Relaxed crystal structures

HfTa2Bi (P4/nmm), relaxed in r2SCAN+rVV10:
{"group": "P4/nmm", "origin": 2, "cell": {"a": 3.394, "c": 15.375}, "sites": [["Ta", "2c", 0.25, 0.25, 0.5532], ["Ta", "2c", 0.25, 0.25, 0.3467], ["Hf", "2c", 0.25, 0.25, 0.7616], ["Bi", "2c", 0.25, 0.25, 0.1044]]}

NaTa13Bi2 (P4/mmm), relaxed in r2SCAN+rVV10:
{"group": "P4/mmm", "cell": {"a": 3.381, "c": 27.297}, "sites": [["Na", "1a", 0, 0, 0], ["Bi", "2h", 0.5, 0.5, 0.0869], ["Ta", "2g", 0, 0, 0.1536], ["Ta", "2h", 0.5, 0.5, 0.2071], ["Ta", "2g", 0, 0, 0.2653], ["Ta", "2h", 0.5, 0.5, 0.3245], ["Ta", "2g", 0, 0, 0.3827], ["Ta", "2h", 0.5, 0.5, 0.4414], ["Ta", "1b", 0, 0, 0.5]]}

KNb13Bi2 (P4/nmm), relaxed in r2SCAN+rVV10:
{"group": "P4/nmm", "origin": 2, "cell": {"a": 4.768, "c": 31.827}, "sites": [["K", "2c", 0.25, 0.25, 0.0596], ["Bi", "4f", 0.75, 0.25, 0.144], ["Nb", "2c", 0.25, 0.25, 0.2015], ["Nb", "2c", 0.25, 0.25, 0.7982], ["Nb", "4f", 0.75, 0.25, 0.2481], ["Nb", "2c", 0.25, 0.25, 0.298], ["Nb", "2c", 0.25, 0.25, 0.702], ["Nb", "4f", 0.75, 0.25, 0.3495], ["Nb", "2c", 0.25, 0.25, 0.3989], ["Nb", "2c", 0.25, 0.25, 0.6011], ["Nb", "4f", 0.75, 0.25, 0.4499], ["Nb", "2c", 0.25, 0.25, 0.5]]}

NaNb4W2Bi (P4/nmm), relaxed in r2SCAN+rVV10:
{"group": "P4/nmm", "origin": 2, "cell": {"a": 3.299, "c": 29.36}, "sites": [["Na", "2c", 0.25, 0.25, 0.0523], ["Bi", "2c", 0.25, 0.25, 0.8613], ["Nb", "2c", 0.25, 0.25, 0.2044], ["Nb", "2c", 0.25, 0.25, 0.7425], ["W", "2c", 0.25, 0.25, 0.31], ["Nb", "2c", 0.25, 0.25, 0.6352], ["W", "2c", 0.25, 0.25, 0.4186], ["Nb", "2c", 0.25, 0.25, 0.5285]]}

CsNb13Bi2 (P4/nmm), no spin, relaxed in r2SCAN+rVV10:
{"group": "P4/nmm", "origin": 2, "cell": {"a": 4.773, "c": 33.509}, "sites": [["Cs", "2c", 0.25, 0.25, 0.073], ["Bi", "4f", 0.75, 0.25, 0.1624], ["Nb", "2c", 0.25, 0.25, 0.2169], ["Nb", "2c", 0.25, 0.25, 0.7829], ["Nb", "4f", 0.75, 0.25, 0.261], ["Nb", "2c", 0.25, 0.25, 0.3084], ["Nb", "2c", 0.25, 0.25, 0.6916], ["Nb", "4f", 0.75, 0.25, 0.3573], ["Nb", "2c", 0.25, 0.25, 0.4041], ["Nb", "2c", 0.25, 0.25, 0.5959], ["Nb", "4f", 0.75, 0.25, 0.4524], ["Nb", "2c", 0.25, 0.25, 0.5]]}

CsBaNb22Bi4 (P4mm), relaxed in r2SCAN+rVV10:
{"group": "P4mm", "cell": {"a": 4.79, "c": 29.224}, "sites": [["Cs", "1a", 0, 0, 0.0651], ["Bi", "2c", 0.5, 0, 0.1689], ["Nb", "1a", 0, 0, 0.231], ["Nb", "1b", 0.5, 0.5, 0.2311], ["Nb", "2c", 0.5, 0, 0.2813], ["Nb", "1a", 0, 0, 0.3355], ["Nb", "1b", 0.5, 0.5, 0.3355], ["Nb", "2c", 0.5, 0, 0.3915], ["Nb", "1a", 0, 0, 0.445], ["Nb", "1b", 0.5, 0.5, 0.4451], ["Nb", "2c", 0.5, 0, 0.5], ["Nb", "1a", 0, 0, 0.555], ["Nb", "1b", 0.5, 0.5, 0.555], ["Nb", "2c", 0.5, 0, 0.6086], ["Nb", "1a", 0, 0, 0.6645], ["Nb", "1b", 0.5, 0.5, 0.6642], ["Nb", "2c", 0.5, 0, 0.7188], ["Nb", "1a", 0, 0, 0.769], ["Nb", "1b", 0.5, 0.5, 0.7698], ["Bi", "2c", 0.5, 0, 0.8304], ["Ba", "1b", 0.5, 0.5, 0.917]]}

CsLiNb22Bi4 (P4mm), no spin, relaxed in r2SCAN+rVV10:
{"group": "P4mm", "cell": {"a": 4.805, "c": 25.547}, "sites": [["Cs", "1a", 0, 0, 0.0059], ["Bi", "2c", 0.5, 0, 0.123], ["Nb", "1a", 0, 0, 0.1932], ["Nb", "1b", 0.5, 0.5, 0.1934], ["Nb", "2c", 0.5, 0, 0.2507], ["Nb", "1a", 0, 0, 0.3127], ["Nb", "1b", 0.5, 0.5, 0.3127], ["Nb", "2c", 0.5, 0, 0.3762], ["Nb", "1a", 0, 0, 0.4373], ["Nb", "1b", 0.5, 0.5, 0.4374], ["Nb", "2c", 0.5, 0, 0.5], ["Nb", "1a", 0, 0, 0.5627], ["Nb", "1b", 0.5, 0.5, 0.5626], ["Nb", "2c", 0.5, 0, 0.6239], ["Nb", "1a", 0, 0, 0.6874], ["Nb", "1b", 0.5, 0.5, 0.6871], ["Nb", "2c", 0.5, 0, 0.7493], ["Nb", "1a", 0, 0, 0.8069], ["Nb", "1b", 0.5, 0.5, 0.8073], ["Bi", "2c", 0.5, 0, 0.877], ["Li", "1b", 0.5, 0.5, 0.9312]]}

CsNaTa26Bi4 (P4mm), relaxed in r2SCAN+rVV10:
{"group": "P4mm", "cell": {"a": 4.783, "c": 28.659}, "sites": [["Cs", "1a", 0, 0, 0.0062], ["Bi", "2c", 0.5, 0, 0.106], ["Ta", "1a", 0, 0, 0.1699], ["Ta", "1b", 0.5, 0.5, 0.1703], ["Ta", "2c", 0.5, 0, 0.2209], ["Ta", "1a", 0, 0, 0.2764], ["Ta", "1b", 0.5, 0.5, 0.2763], ["Ta", "2c", 0.5, 0, 0.333], ["Ta", "1a", 0, 0, 0.3883], ["Ta", "1b", 0.5, 0.5, 0.3883], ["Ta", "2c", 0.5, 0, 0.4443], ["Ta", "1a", 0, 0, 0.5], ["Ta", "1b", 0.5, 0.5, 0.5], ["Ta", "2c", 0.5, 0, 0.5557], ["Ta", "1a", 0, 0, 0.6117], ["Ta", "1b", 0.5, 0.5, 0.6117], ["Ta", "2c", 0.5, 0, 0.667], ["Ta", "1a", 0, 0, 0.7235], ["Ta", "1b", 0.5, 0.5, 0.7235], ["Ta", "2c", 0.5, 0, 0.7789], ["Ta", "1a", 0, 0, 0.83], ["Ta", "1b", 0.5, 0.5, 0.8298], ["Bi", "2c", 0.5, 0, 0.8935], ["Na", "1b", 0.5, 0.5, 0.9659]]}

CsNaHf2Ta32Bi4 (P4mm), relaxed in r2SCAN+rVV10:
{"group": "P4mm", "cell": {"a": 4.739, "c": 36.12}, "sites": [["Cs", "1a", 0, 0, 0.0075], ["Bi", "2c", 0.5, 0, 0.0874], ["Ta", "1a", 0, 0, 0.1387], ["Ta", "1b", 0.5, 0.5, 0.1391], ["Ta", "2c", 0.5, 0, 0.1797], ["Ta", "1a", 0, 0, 0.224], ["Ta", "1b", 0.5, 0.5, 0.2238], ["Ta", "2c", 0.5, 0, 0.2696], ["Ta", "1a", 0, 0, 0.314], ["Ta", "1b", 0.5, 0.5, 0.314], ["Ta", "2c", 0.5, 0, 0.3588], ["Ta", "1a", 0, 0, 0.4035], ["Ta", "1b", 0.5, 0.5, 0.4035], ["Ta", "2c", 0.5, 0, 0.4482], ["Ta", "1a", 0, 0, 0.4929], ["Ta", "1b", 0.5, 0.5, 0.4929], ["Ta", "2c", 0.5, 0, 0.5375], ["Ta", "1a", 0, 0, 0.5822], ["Ta", "1b", 0.5, 0.5, 0.5822], ["Ta", "2c", 0.5, 0, 0.6269], ["Ta", "1a", 0, 0, 0.6712], ["Ta", "1b", 0.5, 0.5, 0.6712], ["Ta", "2c", 0.5, 0, 0.7163], ["Ta", "1a", 0, 0, 0.7615], ["Ta", "1b", 0.5, 0.5, 0.7616], ["Ta", "2c", 0.5, 0, 0.8044], ["Hf", "1a", 0, 0, 0.8528], ["Hf", "1b", 0.5, 0.5, 0.8527], ["Bi", "2c", 0.5, 0, 0.9109], ["Na", "1b", 0.5, 0.5, 0.9683]]}

CsKHf2Ta32Bi4 (P4mm), no spin, relaxed in r2SCAN+rVV10:
{"group": "P4mm", "cell": {"a": 4.749, "c": 35.475}, "sites": [["Cs", "1a", 0, 0, 0.0012], ["Bi", "2c", 0.5, 0, 0.0816], ["Ta", "1a", 0, 0, 0.1337], ["Ta", "1b", 0.5, 0.5, 0.1338], ["Ta", "2c", 0.5, 0, 0.1752], ["Ta", "1a", 0, 0, 0.2201], ["Ta", "1b", 0.5, 0.5, 0.22], ["Ta", "2c", 0.5, 0, 0.2665], ["Ta", "1a", 0, 0, 0.3115], ["Ta", "1b", 0.5, 0.5, 0.3115], ["Ta", "2c", 0.5, 0, 0.357], ["Ta", "1a", 0, 0, 0.4024], ["Ta", "1b", 0.5, 0.5, 0.4025], ["Ta", "2c", 0.5, 0, 0.4478], ["Ta", "1a", 0, 0, 0.4933], ["Ta", "1b", 0.5, 0.5, 0.4932], ["Ta", "2c", 0.5, 0, 0.5385], ["Ta", "1a", 0, 0, 0.5839], ["Ta", "1b", 0.5, 0.5, 0.5839], ["Ta", "2c", 0.5, 0, 0.6293], ["Ta", "1a", 0, 0, 0.6743], ["Ta", "1b", 0.5, 0.5, 0.6743], ["Ta", "2c", 0.5, 0, 0.72], ["Ta", "1a", 0, 0, 0.7662], ["Ta", "1b", 0.5, 0.5, 0.7662], ["Ta", "2c", 0.5, 0, 0.8096], ["Hf", "1a", 0, 0, 0.8586], ["Hf", "1b", 0.5, 0.5, 0.8583], ["Bi", "2c", 0.5, 0, 0.9179], ["K", "1b", 0.5, 0.5, 0.9994]]}

CsHfTa16Bi2 (P4mm), relaxed in r2SCAN+rVV10:
{"group": "P4mm", "cell": {"a": 3.353, "c": 36.002}, "sites": [["Cs", "1a", 0, 0, 0.0005], ["Bi", "1b", 0.5, 0.5, 0.0859], ["Ta", "1a", 0, 0, 0.1384], ["Ta", "1b", 0.5, 0.5, 0.1792], ["Ta", "1a", 0, 0, 0.2234], ["Ta", "1b", 0.5, 0.5, 0.2693], ["Ta", "1a", 0, 0, 0.3139], ["Ta", "1b", 0.5, 0.5, 0.3588], ["Ta", "1a", 0, 0, 0.4037], ["Ta", "1b", 0.5, 0.5, 0.4486], ["Ta", "1a", 0, 0, 0.4934], ["Ta", "1b", 0.5, 0.5, 0.5382], ["Ta", "1a", 0, 0, 0.5831], ["Ta", "1b", 0.5, 0.5, 0.6279], ["Ta", "1a", 0, 0, 0.6724], ["Ta", "1b", 0.5, 0.5, 0.7176], ["Ta", "1a", 0, 0, 0.7631], ["Ta", "1b", 0.5, 0.5, 0.8061], ["Hf", "1a", 0, 0, 0.8545], ["Bi", "1b", 0.5, 0.5, 0.9141]]}

RbHfTa16Bi2 (P4mm), relaxed in r2SCAN:
{"group": "P4mm", "cell": {"a": 3.37, "c": 35.545}, "sites": [["Rb", "1a", 0, 0, 0.001], ["Bi", "1b", 0.5, 0.5, 0.0819], ["Ta", "1a", 0, 0, 0.1341], ["Ta", "1b", 0.5, 0.5, 0.1755], ["Ta", "1a", 0, 0, 0.2204], ["Ta", "1b", 0.5, 0.5, 0.2668], ["Ta", "1a", 0, 0, 0.3119], ["Ta", "1b", 0.5, 0.5, 0.3574], ["Ta", "1a", 0, 0, 0.4028], ["Ta", "1b", 0.5, 0.5, 0.4482], ["Ta", "1a", 0, 0, 0.4936], ["Ta", "1b", 0.5, 0.5, 0.5389], ["Ta", "1a", 0, 0, 0.5843], ["Ta", "1b", 0.5, 0.5, 0.6297], ["Ta", "1a", 0, 0, 0.6748], ["Ta", "1b", 0.5, 0.5, 0.7205], ["Ta", "1a", 0, 0, 0.7666], ["Ta", "1b", 0.5, 0.5, 0.81], ["Hf", "1a", 0, 0, 0.8589], ["Bi", "1b", 0.5, 0.5, 0.9184]]}

KHfTa16Bi2 (P4mm), relaxed in r2SCAN+rVV10:
{"group": "P4mm", "cell": {"a": 3.352, "c": 35.185}, "sites": [["K", "1a", 0, 0, 0.0009], ["Bi", "1b", 0.5, 0.5, 0.0775], ["Ta", "1a", 0, 0, 0.1303], ["Ta", "1b", 0.5, 0.5, 0.1723], ["Ta", "1a", 0, 0, 0.2175], ["Ta", "1b", 0.5, 0.5, 0.2644], ["Ta", "1a", 0, 0, 0.31], ["Ta", "1b", 0.5, 0.5, 0.3559], ["Ta", "1a", 0, 0, 0.4018], ["Ta", "1b", 0.5, 0.5, 0.4476], ["Ta", "1a", 0, 0, 0.4935], ["Ta", "1b", 0.5, 0.5, 0.5393], ["Ta", "1a", 0, 0, 0.5851], ["Ta", "1b", 0.5, 0.5, 0.631], ["Ta", "1a", 0, 0, 0.6765], ["Ta", "1b", 0.5, 0.5, 0.7227], ["Ta", "1a", 0, 0, 0.7693], ["Ta", "1b", 0.5, 0.5, 0.8131], ["Hf", "1a", 0, 0, 0.8627], ["Bi", "1b", 0.5, 0.5, 0.9227]]}

CsNaHf2Ta32Bi4 (P4/mmm), relaxed in r2SCAN+rVV10:
{"group": "P4/mmm", "cell": {"a": 3.345, "c": 70.876}, "sites": [["Na", "1a", 0, 0, 0], ["Bi", "2h", 0.5, 0.5, 0.0343], ["Ta", "2g", 0, 0, 0.0609], ["Ta", "2h", 0.5, 0.5, 0.0818], ["Ta", "2g", 0, 0, 0.1043], ["Ta", "2h", 0.5, 0.5, 0.1277], ["Ta", "2g", 0, 0, 0.1503], ["Ta", "2h", 0.5, 0.5, 0.1732], ["Ta", "2g", 0, 0, 0.1961], ["Ta", "2h", 0.5, 0.5, 0.2189], ["Ta", "2g", 0, 0, 0.2418], ["Ta", "2h", 0.5, 0.5, 0.2646], ["Ta", "2g", 0, 0, 0.2875], ["Ta", "2h", 0.5, 0.5, 0.3103], ["Ta", "2g", 0, 0, 0.3329], ["Ta", "2h", 0.5, 0.5, 0.356], ["Ta", "2g", 0, 0, 0.3791], ["Ta", "2h", 0.5, 0.5, 0.401], ["Hf", "2g", 0, 0, 0.4257], ["Bi", "2h", 0.5, 0.5, 0.4561], ["Cs", "1b", 0, 0, 0.5]]}

CsNaHf2Ta32Bi4 (P4mm), relaxed in r2SCAN+rVV10:
{"group": "P4mm", "cell": {"a": 3.309, "c": 73.776}, "sites": [["Cs", "1a", 0, 0, 0.0054], ["Bi", "1b", 0.5, 0.5, 0.0497], ["Hf", "1a", 0, 0, 0.0797], ["Ta", "1b", 0.5, 0.5, 0.1041], ["Ta", "1a", 0, 0, 0.1255], ["Ta", "1b", 0.5, 0.5, 0.1479], ["Ta", "1a", 0, 0, 0.1703], ["Ta", "1b", 0.5, 0.5, 0.1924], ["Ta", "1a", 0, 0, 0.2146], ["Ta", "1b", 0.5, 0.5, 0.2369], ["Ta", "1a", 0, 0, 0.2591], ["Ta", "1b", 0.5, 0.5, 0.2812], ["Ta", "1a", 0, 0, 0.3035], ["Ta", "1b", 0.5, 0.5, 0.3257], ["Ta", "1a", 0, 0, 0.3479], ["Ta", "1b", 0.5, 0.5, 0.3701], ["Ta", "1a", 0, 0, 0.3923], ["Ta", "1b", 0.5, 0.5, 0.4145], ["Ta", "1a", 0, 0, 0.4367], ["Ta", "1b", 0.5, 0.5, 0.459], ["Ta", "1a", 0, 0, 0.4812], ["Ta", "1b", 0.5, 0.5, 0.5034], ["Ta", "1a", 0, 0, 0.5256], ["Ta", "1b", 0.5, 0.5, 0.5478], ["Ta", "1a", 0, 0, 0.57], ["Ta", "1b", 0.5, 0.5, 0.5922], ["Ta", "1a", 0, 0, 0.6144], ["Ta", "1b", 0.5, 0.5, 0.6366], ["Ta", "1a", 0, 0, 0.6588], ["Ta", "1b", 0.5, 0.5, 0.6811], ["Ta", "1a", 0, 0, 0.7033], ["Ta", "1b", 0.5, 0.5, 0.7254], ["Ta", "1a", 0, 0, 0.7478], ["Ta", "1b", 0.5, 0.5, 0.7702], ["Ta", "1a", 0, 0, 0.7916], ["Hf", "1b", 0.5, 0.5, 0.8159], ["Bi", "1a", 0, 0, 0.8459], ["Na", "1b", 0.5, 0.5, 0.8818], ["Bi", "1a", 0, 0, 0.9153], ["Bi", "1b", 0.5, 0.5, 0.9626]]}
